Relaxed crystal structures

HgCd4Se5 (R3m), relaxed in HSE06+D3:
{"group": "R3m", "cell": {"a": 4.287, "c": 52.449}, "sites": [["Cd", "3a", 0, 0, 0], ["Cd", "3a", 0, 0, 0.2003], ["Cd", "3a", 0, 0, 0.3999], ["Cd", "3a", 0, 0, 0.6001], ["Hg", "3a", 0, 0, 0.7999], ["Se", "3a", 0, 0, 0.1503], ["Se", "3a", 0, 0, 0.3499], ["Se", "3a", 0, 0, 0.5501], ["Se", "3a", 0, 0, 0.7497], ["Se", "3a", 0, 0, 0.95]]}
